Relaxed structures from a DFT study of these cases:
- tetrakis(dimethylamido)hafnium adsorbed on a full inhibitor layer of butylamine (bound by BuNH2 → C4H10N* + ½ H2; 6.1 per nm²) on bare W(110)
- the reaction Hf(NMe2)4 → C8H23HfN4* + H* (by C-H scission; Hf(NMe2)4 = tetrakis(dimethylamido)hafnium) at a full inhibitor layer of butylamine (bound by BuNH2 → C4H10N* + ½ H2; 6.1 per nm²) on bare W(110)
- the reaction [C4H10N]* + Hf(NMe2)4 → NMe2* + [C4H10N]Hf(NMe2)3 (Hf(NMe2)4 = tetrakis(dimethylamido)hafnium) at a full inhibitor layer of butylamine (bound by BuNH2 → C4H10N* + ½ H2; 6.1 per nm²) on bare W(110)
- the reaction Hf(NMe2)4 → Hf(NMe2)3* + NMe2* (Hf(NMe2)4 = tetrakis(dimethylamido)hafnium) at a full inhibitor layer of butylamine (bound by BuNH2 → C4H10N* + ½ H2; 6.1 per nm²) on bare W(110)
- tetrakis(dimethylamido)hafnium adsorbed on a full inhibitor layer of butylamine (bound by BuNH2 → C4H10N* + ½ H2; 6.1 per nm²), less one molecule per cell, on bare W(110)
- the reaction Hf(NMe2)4 → C8H23HfN4* + H* (by C-H scission; Hf(NMe2)4 = tetrakis(dimethylamido)hafnium) at a full inhibitor layer of butylamine (bound by BuNH2 → C4H10N* + ½ H2; 6.1 per nm²), less one molecule per cell, on bare W(110)
- the reaction Hf(NMe2)4 → Hf(NMe2)3* + NMe2* (Hf(NMe2)4 = tetrakis(dimethylamido)hafnium) at a full inhibitor layer of butylamine (bound by BuNH2 → C4H10N* + ½ H2; 6.1 per nm²), less one molecule per cell, on bare W(110)
- the reaction [C4H9N]H* + Hf(NMe2)4 → [C4H9N]Hf(NMe2)3* + HNMe2 (Hf(NMe2)4 = tetrakis(dimethylamido)hafnium) at a full inhibitor layer of butylamine (bound by BuNH2 → C4H10N* + ½ H2; 6.1 per nm²), less one molecule per cell, on bare W(110)

They can include metastable forms and reference structures, such as a clean host or a free molecule. Learned potentials proposed many of the starting structures, and made any amorphous part.

A slab (C44H114HfN13W84), relaxed in r2SCAN+rVV10 with the first 42 atoms held:
256
Lattice="12.9382 0 0 -5.9863 11.47 0 0 0 35" pbc="T T F"
W 3.862 0.273 6
W 11.586 0.819 6
W 6.373 1.365 6
W 1.159 1.912 6
W 8.883 2.458 6
W 3.669 3.004 6
W -1.545 3.55 6
W 6.179 4.096 6
W 0.965 4.643 6
W 8.69 5.189 6
W 3.476 5.735 6
W -1.738 6.281 6
W 5.986 6.827 6
W 0.772 7.374 6
W 8.497 7.92 6
W 3.283 8.466 6
W -1.931 9.012 6
W 5.793 9.558 6
W 0.579 10.104 6
W -4.635 10.651 6
W 3.09 11.197 6
W 0 0 8.235
W 7.724 0.546 8.235
W 2.51 1.092 8.235
W 10.235 1.639 8.235
W 5.021 2.185 8.235
W -0.193 2.731 8.235
W 7.531 3.277 8.235
W 2.317 3.823 8.235
W 10.042 4.37 8.235
W 4.828 4.916 8.235
W -0.386 5.462 8.235
W 7.338 6.008 8.235
W 2.124 6.554 8.235
W -3.09 7.101 8.235
W 4.635 7.647 8.235
W -0.579 8.193 8.235
W 7.145 8.739 8.235
W 1.931 9.285 8.235
W -3.283 9.832 8.235
W 4.441 10.378 8.235
W -0.772 10.924 8.235
W 0.767 7.369 10.44
W 3.862 0.272 10.486
W 11.589 0.819 10.471
W 6.37 1.371 10.476
W 1.168 1.922 10.467
W 8.88 2.46 10.482
W 3.675 3.015 10.485
W -1.557 3.535 10.46
W 6.177 4.102 10.49
W 0.971 4.643 10.472
W 8.682 5.185 10.483
W 3.485 5.742 10.488
W -1.749 6.272 10.476
W 5.992 6.839 10.503
W 8.494 7.913 10.491
W 3.289 8.466 10.472
W -1.941 9.007 10.479
W 5.797 9.541 10.459
W 0.567 10.097 10.46
W -4.634 10.649 10.475
W 3.101 11.21 10.452
W -0.379 5.446 12.53
W 1.908 9.268 12.519
W 0.058 0.049 12.556
W 7.673 0.538 12.639
W 2.562 1.057 12.674
W 10.284 1.583 12.669
W 5.012 2.251 12.673
W -0.175 2.696 12.69
W 7.559 3.194 12.668
W 2.295 3.918 12.671
W 10.05 4.319 12.681
W 4.852 4.87 12.691
W 7.337 6.07 12.683
W 2.124 6.551 12.697
W -3.081 7.008 12.666
W 4.596 7.764 12.683
W -0.584 8.178 12.679
W 7.139 8.743 12.725
W -3.291 9.883 12.679
W 4.405 10.393 12.675
W -0.765 10.833 12.661
N 10.202 0.216 14.413
N 3.832 1.603 14.412
N 1.011 3.282 14.377
N 8.917 3.564 14.401
N 6.145 5.422 14.415
N 3.298 7.162 14.393
N -1.715 7.456 14.392
N -4.486 9.236 14.414
N 0.616 11.292 14.383
H 9.159 2.633 14.74
H -1.465 6.529 14.731
H 0.84 10.355 14.718
H 4.11 0.693 14.779
H 1.339 2.41 14.787
H 6.43 4.512 14.777
H 3.614 6.289 14.812
H -4.19 8.336 14.789
H 3.303 11.468 14.805
H 0.054 5.013 15.068
H 2.365 8.913 15.071
H 11.992 0.905 15.227
H 3.254 3.442 15.244
H -5.187 11.04 15.21
H 6.145 1.644 15.308
H 8.581 5.422 15.303
H 5.59 7.266 15.252
H -2.155 9.284 15.323
C 11.173 0.241 15.522
C 0.596 4.147 15.485
C 2.912 8.053 15.495
C 6.625 0.7 15.565
C 3.731 2.513 15.568
C 9.004 4.452 15.576
C 6.052 6.328 15.575
C -1.661 8.342 15.568
C -4.648 10.149 15.553
H 5.606 10.708 15.647
H 7.663 0.967 15.82
H 10.062 4.646 15.814
H -0.614 8.604 15.785
H 4.737 2.812 15.897
H 7.063 6.609 15.905
H -3.665 10.521 15.882
H -1.227 3.155 16.011
H 1.477 4.57 15.986
H 3.808 8.482 15.966
H 1.083 7.098 16.081
H 1.995 1.589 16.467
C -0.279 3.417 16.497
H 4.297 5.432 16.464
C 2.05 7.346 16.538
H 6.577 9.207 16.464
H 7.288 3.628 16.587
H -3.283 7.367 16.598
H -1.023 11.22 16.554
H 9.981 1.597 16.674
C 5.997 0.039 16.777
C 10.573 0.692 16.841
C 3.003 1.908 16.759
H 0.199 2.465 16.762
C 8.331 3.878 16.813
C 5.307 5.736 16.764
H 2.517 6.387 16.789
C -2.256 7.692 16.804
C 7.588 9.522 16.75
H -1.697 6.772 17.013
H 8.111 8.606 17.047
H 0.536 10.565 16.964
H 2.807 10.937 17.006
H 3.509 0.989 17.073
H 8.801 2.926 17.081
H 5.797 4.812 17.089
H 11.381 0.993 17.513
H -1.055 5.138 17.511
H 4.283 10.151 17.506
C 3.746 11.105 17.545
H 4.738 7.62 17.622
H 1.358 9.086 17.596
H -5.912 11.393 17.635
H 2.362 3.75 17.666
C -0.522 4.219 17.768
H 7.887 5.747 17.775
C 1.847 8.136 17.825
H -2.795 9.495 17.838
H 5.482 1.809 17.887
C 2.93 2.858 17.946
C 5.239 6.701 17.941
C -5.401 10.474 17.939
C 6.068 0.896 18.031
C 8.415 4.818 18.007
C -2.209 8.591 18.03
H 7.101 1.227 18.175
H 3.937 3.219 18.188
H 0.44 4.54 18.183
H 9.461 5.103 18.165
H 6.253 7.005 18.222
H -1.18 8.933 18.183
H -4.383 10.784 18.2
H 2.821 8.4 18.252
H 10.66 3.146 18.465
H 0.062 7.079 18.455
C -1.306 3.473 18.839
H 1.329 1.787 18.936
H 3.525 5.772 18.888
C 1.026 7.386 18.864
H 5.85 9.534 18.932
C 3.459 11.465 18.997
H 8.977 0.979 19.077
H 6.827 3.858 19.131
C 2.313 2.203 19.17
H -0.769 2.582 19.174
C 4.527 6.117 19.152
H 1.54 6.482 19.195
H -3.74 7.549 19.159
C 6.859 9.882 19.166
H -1.428 11.281 19.153
C 5.589 0.158 19.273
C 7.854 4.204 19.281
C -2.713 7.901 19.29
H 2.936 1.379 19.525
H 5.072 5.257 19.546
H -2.099 7.027 19.529
H 7.421 9.027 19.549
H 0.22 10.744 19.463
H 2.795 10.74 19.474
H 10.374 0.032 19.572
H 8.445 3.338 19.592
H -1.48 4.104 19.714
H 0.834 8 19.748
H 2.19 2.901 20.001
H 4.429 6.849 19.958
H 6.781 10.613 19.974
H 7.85 4.918 20.108
H 5.624 0.789 20.163
H -2.694 8.569 20.154
H -3.608 10.892 20.686
H 1.261 4.744 20.816
H 4.718 2.968 21.033
H 1.218 0.498 21.469
H 6.373 2.679 21.596
H 5.709 4.322 21.594
H 2.8 5.089 21.628
H -0.162 2.868 21.704
H -1.399 10.568 21.699
C -3.962 11.255 21.664
C 5.461 3.268 21.786
C 1.763 4.79 21.796
H -4.396 10.388 22.188
N 3.085 0.404 22.423
H 1.267 5.591 22.367
N 1.703 3.524 22.484
C -1.805 10.954 22.646
C 0.34 3.06 22.664
N 4.953 3.074 23.128
H 0.32 2.122 23.236
H -0.271 3.786 23.221
H -2.116 10.082 23.245
H -0.984 11.447 23.177
Hf 3.095 2.268 23.272
H 6.194 4.525 24.032
H 6.845 2.881 24.054
C 5.915 3.465 24.131
H 5.503 3.315 25.13
N 2.714 2.065 25.257
H 3.434 0.1 25.433
H 1.88 3.985 25.429
C 2.963 0.875 26.042
C 2.075 3.101 26.042
H 2.032 0.455 26.452
H 1.114 2.763 26.46
H 3.627 1.083 26.894
H 2.704 3.412 26.889

A slab (C44H114HfN13W84), relaxed in r2SCAN+rVV10 with the first 42 atoms held:
256
Lattice="12.9382 0 0 -5.9863 11.47 0 0 0 35" pbc="T T F"
W 3.862 0.273 6
W 11.586 0.819 6
W 6.373 1.365 6
W 1.159 1.912 6
W 8.883 2.458 6
W 3.669 3.004 6
W -1.545 3.55 6
W 6.179 4.096 6
W 0.965 4.643 6
W 8.69 5.189 6
W 3.476 5.735 6
W -1.738 6.281 6
W 5.986 6.827 6
W 0.772 7.374 6
W 8.497 7.92 6
W 3.283 8.466 6
W -1.931 9.012 6
W 5.793 9.558 6
W 0.579 10.104 6
W -4.635 10.651 6
W 3.09 11.197 6
W 0 0 8.235
W 7.724 0.546 8.235
W 2.51 1.092 8.235
W 10.235 1.639 8.235
W 5.021 2.185 8.235
W -0.193 2.731 8.235
W 7.531 3.277 8.235
W 2.317 3.823 8.235
W 10.042 4.37 8.235
W 4.828 4.916 8.235
W -0.386 5.462 8.235
W 7.338 6.008 8.235
W 2.124 6.554 8.235
W -3.09 7.101 8.235
W 4.635 7.647 8.235
W -0.579 8.193 8.235
W 7.145 8.739 8.235
W 1.931 9.285 8.235
W -3.283 9.832 8.235
W 4.441 10.378 8.235
W -0.772 10.924 8.235
W 0.767 7.369 10.439
W 3.861 0.272 10.485
W 11.589 0.819 10.471
W 6.37 1.371 10.476
W 1.167 1.922 10.467
W 8.881 2.46 10.483
W 3.674 3.015 10.486
W -1.557 3.535 10.46
W 6.177 4.102 10.489
W 0.971 4.643 10.472
W 8.682 5.185 10.483
W 3.485 5.742 10.488
W -1.749 6.272 10.475
W 5.991 6.839 10.503
W 8.493 7.913 10.491
W 3.289 8.466 10.472
W -1.941 9.007 10.478
W 5.797 9.541 10.458
W 0.566 10.098 10.46
W -4.634 10.648 10.476
W 3.101 11.209 10.452
W -0.38 5.446 12.529
W 1.908 9.268 12.518
W 0.057 0.048 12.556
W 7.674 0.539 12.638
W 2.56 1.057 12.675
W 10.283 1.582 12.67
W 5.013 2.251 12.673
W -0.176 2.695 12.69
W 7.559 3.195 12.668
W 2.294 3.917 12.672
W 10.051 4.319 12.681
W 4.851 4.87 12.692
W 7.338 6.07 12.683
W 2.123 6.55 12.697
W -3.081 7.008 12.666
W 4.596 7.762 12.684
W -0.584 8.179 12.679
W 7.139 8.742 12.725
W -3.29 9.883 12.679
W 4.405 10.391 12.675
W -0.766 10.834 12.661
N 10.2 0.213 14.413
N 3.833 1.602 14.411
N 1.01 3.279 14.377
N 8.92 3.56 14.4
N 6.147 5.42 14.415
N 3.298 7.161 14.393
N -1.713 7.455 14.391
N -4.485 9.232 14.413
N 0.616 11.289 14.382
H 9.162 2.629 14.739
H -1.462 6.527 14.73
H 0.84 10.352 14.715
H 4.113 0.692 14.776
H 1.34 2.407 14.785
H 6.434 4.51 14.777
H 3.616 6.288 14.81
H -4.185 8.332 14.787
H 3.302 11.464 14.806
H 0.053 5.009 15.072
H 2.361 8.908 15.074
H 11.992 0.898 15.225
H 3.252 3.439 15.246
H -5.189 11.033 15.212
H 6.143 1.639 15.31
H 8.576 5.416 15.304
H 5.589 7.262 15.253
H -2.159 9.28 15.326
C 11.173 0.234 15.52
C 0.596 4.142 15.487
C 2.911 8.05 15.496
C 6.627 0.696 15.564
C 3.732 2.511 15.568
C 9.005 4.448 15.575
C 6.054 6.325 15.575
C -1.658 8.34 15.568
C -4.647 10.144 15.554
H 5.606 10.7 15.64
H 7.665 0.966 15.816
H 10.063 4.648 15.81
H -0.611 8.608 15.78
H 4.738 2.813 15.895
H 7.064 6.609 15.904
H -3.664 10.518 15.881
H -1.225 3.144 16.013
H 1.477 4.564 15.988
H 3.807 8.481 15.966
H 1.088 7.086 16.085
H 2.001 1.583 16.473
C -0.278 3.409 16.499
H 4.304 5.423 16.468
C 2.054 7.339 16.54
H 6.582 9.198 16.469
H 7.295 3.614 16.588
H -3.27 7.355 16.604
H -1.014 11.209 16.56
H 9.98 1.583 16.677
C 6.007 0.031 16.778
C 10.576 0.681 16.842
C 3.009 1.902 16.76
H 0.204 2.46 16.764
C 8.338 3.869 16.812
C 5.313 5.731 16.766
H 2.527 6.382 16.792
C -2.243 7.684 16.806
C 7.593 9.514 16.752
H -1.678 6.768 17.009
H 8.119 8.598 17.046
H 0.549 10.559 16.96
H 2.818 10.917 17.014
H 3.519 0.984 17.071
H 8.814 2.918 17.076
H 5.807 4.809 17.09
H 11.386 0.985 17.51
H -1.07 5.123 17.514
H 4.3 10.138 17.507
C 3.758 11.089 17.549
H 4.73 7.611 17.624
H 1.346 9.072 17.598
H -5.907 11.383 17.642
H 2.361 3.739 17.676
C -0.524 4.211 17.77
H 7.887 5.731 17.785
C 1.849 8.129 17.827
H -2.78 9.485 17.846
H 5.487 1.792 17.9
C 2.941 2.852 17.949
C 5.245 6.698 17.94
C -5.393 10.465 17.942
C 6.083 0.885 18.034
C 8.422 4.803 18.01
C -2.193 8.581 18.033
H 7.115 1.226 18.166
H 3.948 3.222 18.178
H 0.436 4.545 18.179
H 9.466 5.093 18.166
H 6.259 7.015 18.21
H 2.821 8.405 18.248
H -1.164 8.922 18.184
H -4.374 10.776 18.2
H 10.675 3.12 18.479
H 0.08 7.052 18.467
C -1.292 3.456 18.846
H 3.551 5.754 18.91
C 1.042 7.371 18.871
H 5.863 9.521 18.941
H 1.361 1.769 18.961
C 3.477 11.445 19.003
H 8.978 0.951 19.087
H 6.843 3.828 19.136
C 2.345 2.191 19.181
H -0.742 2.571 19.176
C 4.553 6.11 19.161
H 1.569 6.473 19.201
H -3.722 7.539 19.165
C 6.872 9.868 19.171
H -1.39 11.259 19.173
C 5.627 0.139 19.279
C 7.869 4.178 19.283
C -2.694 7.887 19.292
H 2.979 1.371 19.525
H -2.082 7.01 19.525
H 7.436 9.011 19.548
H 0.264 10.727 19.454
H 2.83 10.709 19.486
H 10.396 0.029 19.569
H 8.466 3.313 19.585
H 5.111 5.256 19.551
H -1.466 4.085 19.723
H 0.847 7.984 19.755
H 2.231 2.887 20.014
H 4.457 6.843 19.966
H 6.799 10.596 19.981
H 7.866 4.886 20.115
H 5.675 0.766 20.171
H -2.669 8.552 20.159
H -3.579 10.876 20.671
H 1.29 4.726 20.83
H 4.746 2.918 21.03
H 1.24 0.468 21.463
H 6.401 2.665 21.609
H 5.709 4.296 21.58
H -0.144 2.85 21.7
H 2.824 5.062 21.654
H -1.367 10.552 21.692
C -3.938 11.227 21.653
C 5.478 3.24 21.784
C 1.785 4.764 21.814
H -4.368 10.352 22.165
N 3.105 0.372 22.421
H 1.288 5.561 22.388
N 1.72 3.492 22.492
C -1.783 10.924 22.641
C 0.355 3.034 22.664
N 4.963 3.055 23.125
H 0.327 2.093 23.231
H -0.256 3.76 23.221
H -2.096 10.043 23.224
H -0.969 11.413 23.186
Hf 3.113 2.233 23.275
H 6.173 4.543 24.012
H 6.85 2.91 24.07
C 5.91 3.48 24.129
H 5.492 3.342 25.127
N 2.741 2.022 25.262
H 3.411 0.039 25.426
H 1.952 3.961 25.447
C 2.975 0.827 26.043
C 2.141 3.074 26.058
H 2.042 0.434 26.474
H 1.183 2.757 26.496
H 3.662 1.019 26.881
H 2.795 3.374 26.891

A slab (C40H104HfN12W84), relaxed in r2SCAN+rVV10 with the first 42 atoms held:
241
Lattice="12.9382 0 0 -5.9863 11.47 0 0 0 32.5" pbc="T T F"
W 3.862 0.273 6
W 11.586 0.819 6
W 6.373 1.365 6
W 1.159 1.912 6
W 8.883 2.458 6
W 3.669 3.004 6
W -1.545 3.55 6
W 6.179 4.096 6
W 0.965 4.643 6
W 8.69 5.189 6
W 3.476 5.735 6
W -1.738 6.281 6
W 5.986 6.827 6
W 0.772 7.374 6
W 8.497 7.92 6
W 3.283 8.466 6
W -1.931 9.012 6
W 5.793 9.558 6
W 0.579 10.104 6
W -4.635 10.651 6
W 3.09 11.197 6
W 0 0 8.235
W 7.724 0.546 8.235
W 2.51 1.092 8.235
W 10.235 1.639 8.235
W 5.021 2.185 8.235
W -0.193 2.731 8.235
W 7.531 3.277 8.235
W 2.317 3.823 8.235
W 10.042 4.37 8.235
W 4.828 4.916 8.235
W -0.386 5.462 8.235
W 7.338 6.008 8.235
W 2.124 6.554 8.235
W -3.09 7.101 8.235
W 4.635 7.647 8.235
W -0.579 8.193 8.235
W 7.145 8.739 8.235
W 1.931 9.285 8.235
W -3.283 9.832 8.235
W 4.441 10.378 8.235
W -0.772 10.924 8.235
W 0.768 7.367 10.447
W 3.855 0.258 10.459
W 11.587 0.822 10.474
W 6.375 1.369 10.472
W 1.168 1.923 10.459
W 8.886 2.461 10.488
W 3.685 3.027 10.463
W -1.549 3.54 10.461
W 6.186 4.113 10.482
W 0.974 4.638 10.478
W 8.69 5.19 10.483
W 3.482 5.739 10.498
W -1.743 6.273 10.484
W 5.989 6.838 10.505
W 8.494 7.912 10.494
W 3.283 8.466 10.475
W -1.939 9.007 10.492
W 5.788 9.538 10.457
W 0.567 10.102 10.467
W -4.645 10.633 10.47
W 3.097 11.208 10.458
W -0.359 5.435 12.548
W 1.881 9.282 12.536
W 0.031 0.027 12.557
W 2.542 1.059 12.558
W 5.028 2.229 12.58
W 7.637 0.558 12.667
W 10.289 1.599 12.667
W -0.147 2.695 12.713
W 7.598 3.235 12.661
W 2.351 3.854 12.713
W 10.07 4.327 12.691
W 4.867 4.861 12.699
W 7.335 6.076 12.693
W 2.117 6.526 12.689
W -3.071 7.015 12.676
W 4.58 7.767 12.685
W -0.586 8.202 12.685
W 7.117 8.734 12.723
W -3.323 9.89 12.693
W 4.399 10.402 12.675
W -0.811 10.893 12.701
N 6.386 0.066 14.419
N 10.143 0.24 14.39
N 1.141 3.155 14.409
N 8.911 3.628 14.427
N 6.14 5.388 14.413
N 3.254 7.198 14.379
N -1.726 7.513 14.411
N -4.543 9.238 14.412
H 9.206 0.022 14.724
H 5.697 2.011 14.803
H 1.465 2.267 14.792
H 9.15 2.705 14.786
H 6.451 4.478 14.751
H 3.551 6.337 14.832
H -1.448 6.602 14.774
H -4.232 8.347 14.795
H 0.651 10.699 14.942
H 2.326 8.99 14.975
H 0.432 4.962 15.174
H -5.345 11.009 15.188
H 11.901 0.876 15.32
H 8.617 5.529 15.26
H 5.481 7.163 15.324
H -2.205 9.366 15.274
C 5.956 1.093 15.375
C 2.83 8.119 15.439
H 4.006 0.272 15.575
C 11.024 0.271 15.568
C 0.831 4.011 15.559
C 9.017 4.558 15.572
C 5.923 6.207 15.619
C -1.705 8.439 15.561
C -4.798 10.13 15.552
H 10.08 4.734 15.8
H -0.665 8.724 15.784
H 5.379 10.724 15.782
H 0.967 7.187 15.946
H -3.849 10.52 15.946
H 6.801 1.411 16.008
H -1.092 3.174 15.974
H 3.712 8.538 15.951
H 1.758 4.262 16.098
H 6.892 6.458 16.068
C 4.767 0.708 16.235
H 3.926 2.668 16.179
H 4.097 5.215 16.22
H 6.389 9.141 16.312
C -0.158 3.369 16.518
C 1.902 7.458 16.452
H 2.444 11.255 16.511
H 9.932 1.816 16.561
H 7.279 3.843 16.627
H -3.343 7.509 16.601
C 5.069 5.485 16.656
C 7.372 9.457 16.682
C 10.316 0.819 16.792
H 0.228 2.392 16.838
C 8.331 4.061 16.835
H 2.354 6.513 16.776
C -2.321 7.845 16.815
C 4.191 1.926 16.943
H 5.532 4.522 16.893
H 7.886 8.534 16.977
H -0.933 11.403 16.961
H 8.769 3.107 17.14
H -1.77 6.937 17.092
H 2.175 1.182 17.167
C 3.213 11.38 17.285
H -0.871 5.18 17.409
H 1.072 9.218 17.38
H 3.637 10.383 17.44
H 11.041 0.955 17.601
H 4.966 2.391 17.567
H 6.848 11.334 17.588
C -0.414 4.239 17.738
H 7.952 5.978 17.744
H 4.368 7.209 17.746
C 1.628 8.319 17.678
H -2.862 9.725 17.698
C 2.97 1.604 17.788
C 7.229 10.357 17.903
C 8.453 5.038 17.998
C 4.865 6.255 17.953
C -2.316 8.822 17.984
H 9.508 5.294 18.144
H 2.579 8.679 18.086
H 0.546 4.52 18.186
H -1.287 9.147 18.176
H 2.574 2.496 18.284
H -4.72 10.551 18.328
H 8.018 1.342 18.402
H 10.672 3.306 18.37
H 5.839 6.514 18.384
H -0.068 7.173 18.41
H 3.087 5.16 18.547
C 8.537 0.394 18.563
H 3.2 0.872 18.567
H 5.321 9.578 18.586
C -1.296 3.581 18.788
C 0.875 7.579 18.777
H 1.813 11.146 18.928
C 4.054 5.454 18.966
C 6.323 9.773 18.978
H -3.941 7.905 19.09
H -0.832 2.668 19.171
H 6.832 4.189 19.161
H 4.573 4.534 19.247
H 1.467 6.742 19.153
H 5.4 0.665 19.26
C 7.878 4.481 19.292
C -2.913 8.237 19.257
H 6.716 8.823 19.349
H 9.275 0.55 19.354
H 8.428 3.593 19.614
H -1.472 4.244 19.639
H -2.34 7.369 19.598
H 0.652 8.236 19.621
H 1.047 1.244 19.721
H 6.224 10.448 19.831
H 3.865 6.021 19.88
H 5.026 2.207 20.033
H 1.326 3.703 20.09
H 7.919 5.212 20.102
H -2.926 8.969 20.068
C 5.528 1.24 20.19
H 6.603 1.445 20.305
H -0.679 10.069 20.613
C 1.199 1.109 20.802
H 1.679 0.133 20.942
C 1.414 3.47 21.162
N 4.973 0.553 21.337
H 0.202 1.057 21.268
N 2.002 2.166 21.378
C -0.469 10.698 21.494
H 0.402 3.538 21.588
H 2.029 4.249 21.619
H 0.624 10.715 21.621
H 6.395 3.459 21.699
H 5.718 5.078 21.928
Hf 3.719 1.751 22.395
C 5.885 4.104 22.416
H -0.905 10.209 22.367
N 4.645 3.508 22.853
H 6.573 4.279 23.257
H 3.701 5.319 23.428
H 1.154 0.368 23.718
C 3.967 4.331 23.836
N 3.181 0.747 24.076
H 3.036 3.856 24.168
C 1.908 0.205 24.49
H 4.586 4.499 24.73
H -4.017 10.594 24.683
H 5.157 1.003 24.756
C 4.204 0.575 25.089
H -1.603 10.984 25.314
H 1.548 0.678 25.417
H 3.934 1.071 26.034
